Relaxed structures: GaAs0.0625Sb0.9375/In0.75Al0.25As on InP(110)

Each layer is strained to the substrate's lattice, and an alloy is one quasirandom cell.

A superlattice of the two layers (Al8As34Ga32In24Sb30), relaxed in r2SCAN:
128
Lattice="8.3226 0 0 0 11.77 0 0 0 34.6571" pbc="T T T"
Ga 4.138 0.084 0.969
Ga 0.022 6.032 0.964
Sb 2.059 10.3 1.02
Sb 6.261 4.495 1.135
Ga 4.144 5.99 1.051
Ga 0.025 0.165 1.169
Sb 2.065 4.457 1.171
Sb 6.261 10.388 1.152
Sb 4.155 1.525 3.185
Sb 0.003 7.426 3.208
Sb 4.158 7.43 3.245
As 0.006 1.532 3.259
Ga 1.986 2.971 3.322
Ga 6.337 2.974 3.277
Ga 6.242 8.949 3.319
Ga 2.081 8.961 3.266
Ga 4.163 0.134 5.412
Ga 8.321 0.198 5.355
Ga 4.164 5.972 5.42
Ga 8.319 6.003 5.414
Sb 2.064 10.403 5.443
Sb 6.258 4.442 5.458
Sb 2.064 4.454 5.48
Sb 6.259 10.4 5.479
Sb 0 1.528 7.648
Sb 4.16 1.543 7.63
Sb 4.161 7.429 7.63
Sb 8.32 7.427 7.622
Ga 2.071 3.062 7.686
Ga 6.25 3.062 7.677
Ga 2.065 8.977 7.655
Ga 6.255 8.977 7.682
Ga 4.159 0.123 9.833
Ga 0 6.017 9.828
Ga 4.16 5.984 9.837
Ga 0.001 0.194 9.932
Sb 2.063 4.465 9.887
Sb 6.259 4.464 9.882
Sb 2.063 10.388 9.88
Sb 6.258 10.394 9.892
Sb 4.159 1.548 12.031
As 0 1.562 12.004
Sb -0.001 7.428 12.034
Sb 4.161 7.42 12.02
Ga 1.986 2.993 12.068
Ga 6.334 2.993 12.069
Ga 2.083 8.952 12.076
Ga 6.238 8.951 12.075
Ga 0.001 0.21 14.067
Ga 4.159 0.127 14.223
Ga 4.161 5.966 14.185
Ga 8.322 6.015 14.233
Sb 6.265 10.406 14.248
Sb 2.059 4.454 14.26
Sb 6.262 4.451 14.268
Sb 2.056 10.4 14.261
Sb 0 1.523 16.345
Sb 4.16 1.532 16.432
Sb 4.161 7.44 16.359
Sb 8.318 7.423 16.435
Ga 2.073 3.056 16.484
Ga 6.248 3.054 16.5
Ga 2.068 8.968 16.491
Ga 6.25 8.974 16.464
As 2.087 4.286 18.579
As 6.232 4.271 18.607
In 4.164 5.832 18.641
As 2.087 10.149 18.635
As 6.232 10.154 18.596
In -0.001 11.693 18.634
In 8.317 5.812 18.716
In 4.159 11.714 18.727
As 0.003 1.377 20.809
In 2.101 2.898 20.802
In 6.216 2.894 20.85
In 6.22 8.715 20.792
As 4.159 7.144 20.902
As 8.321 7.191 20.943
In 2.1 8.721 20.85
As 4.149 1.298 20.978
As 2.079 4.486 22.902
As 6.242 4.52 22.938
As 6.144 10.273 22.893
Al 0.016 5.837 22.975
Al 4.144 5.828 22.963
As 2.184 10.182 23.043
In 0.025 11.659 22.951
Al 4.143 11.656 22.982
As 4.164 1.296 24.979
In 2.103 2.887 24.983
In 6.221 2.893 24.999
As 4.063 7.243 24.978
As 0.1 7.273 24.973
Al 2.098 8.71 25.02
In 6.229 8.717 24.991
As -0.001 1.381 25.076
As 2.084 10.049 27.096
As 2.092 4.271 27.189
As 6.235 4.299 27.191
In 0.017 5.83 27.195
In 4.149 5.832 27.203
As 6.243 10.132 27.189
In 0.024 11.658 27.223
In 4.142 11.66 27.207
As 0.01 1.345 29.411
In 2.1 2.88 29.388
In 6.222 2.877 29.389
In 2.096 8.724 29.368
In 6.229 8.718 29.379
As 4.149 1.27 29.465
As 0.003 7.184 29.455
As 4.161 7.156 29.466
As 2.083 4.488 31.459
As 6.242 4.51 31.465
Al 0.014 5.825 31.492
Al 4.149 5.828 31.525
As 6.143 10.271 31.469
Al 4.146 11.655 31.502
As 2.188 10.181 31.554
In 0.023 11.651 31.584
As 4.162 1.306 33.5
In 2.103 2.899 33.537
In 6.221 2.9 33.528
As 0.094 7.273 33.497
Al 2.096 8.703 33.513
As 4.069 7.228 33.576
In 6.23 8.726 33.566
As 0 1.397 33.711
